Relaxed structures: Ag4CuAuV2Te8

In Ag4CuAuV2Te8, every V atom was replaced by Nb, Ta or Bi. Each began in the structure of Ag4CuAuV2Te8, and the atoms and the lattice relaxed within its symmetry.

Ag4CuAuNb2Te8 (I-4m2), relaxed in PBEsol (VASP):
{"group": "I-4m2", "cell": {"a": 8.868, "c": 12.1}, "sites": [["Ag", "8h", 0.2463, 0.2537, 0.25], ["Au", "2a", 0, 0, 0], ["Cu", "2b", 0, 0, 0.5], ["Nb", "4e", 0, 0, 0.2509], ["Te", "8i", 0, 0.2415, 0.3846], ["Te", "8i", 0, 0.2508, 0.8757]]}

Ag4CuAuTa2Te8 (I-4m2), relaxed in PBEsol (VASP):
{"group": "I-4m2", "cell": {"a": 8.898, "c": 12.097}, "sites": [["Ag", "8h", 0.2462, 0.2538, 0.25], ["Au", "2a", 0, 0, 0], ["Cu", "2b", 0, 0, 0.5], ["Ta", "4e", 0, 0, 0.2508], ["Te", "8i", 0, 0.2406, 0.3842], ["Te", "8i", 0, 0.2501, 0.8751]]}

Ag4CuAuBi2Te8 (I-4m2), relaxed in PBEsol (VASP):
{"group": "I-4m2", "cell": {"a": 8.514, "c": 11.956}, "sites": [["Ag", "8h", 0.2468, 0.2532, 0.75], ["Au", "2a", 0, 0, 0], ["Bi", "4e", 0, 0, 0.2488], ["Cu", "2b", 0, 0, 0.5], ["Te", "8i", 0, 0.2817, 0.404], ["Te", "8i", 0, 0.3015, 0.9057]]}

Ag4CuAuBi2Te8 (I-4m2), held on the lattice of Ag4CuAuV2Te8, relaxed in r2SCAN (VASP):
{"group": "I-4m2", "cell": {"a": 9.046, "c": 12.146}, "sites": [["Ag", "8h", 0.2453, 0.2547, 0.75], ["Au", "2a", 0, 0, 0], ["Bi", "4e", 0, 0, 0.2479], ["Cu", "2b", 0, 0, 0.5], ["Te", "8i", 0, 0.2635, 0.3974], ["Te", "8i", 0, 0.2833, 0.901]]}

Ag4CuAuBi2Te8 (I-4m2), held on the lattice of Ag4CuAuV2Te8, relaxed in PBEsol (VASP):
{"group": "I-4m2", "cell": {"a": 8.851, "c": 11.974}, "sites": [["Ag", "8h", 0.247, 0.253, 0.75], ["Au", "2a", 0, 0, 0], ["Bi", "4e", 0, 0, 0.2491], ["Cu", "2b", 0, 0, 0.5], ["Te", "8i", 0, 0.2719, 0.4014], ["Te", "8i", 0, 0.2902, 0.9022]]}
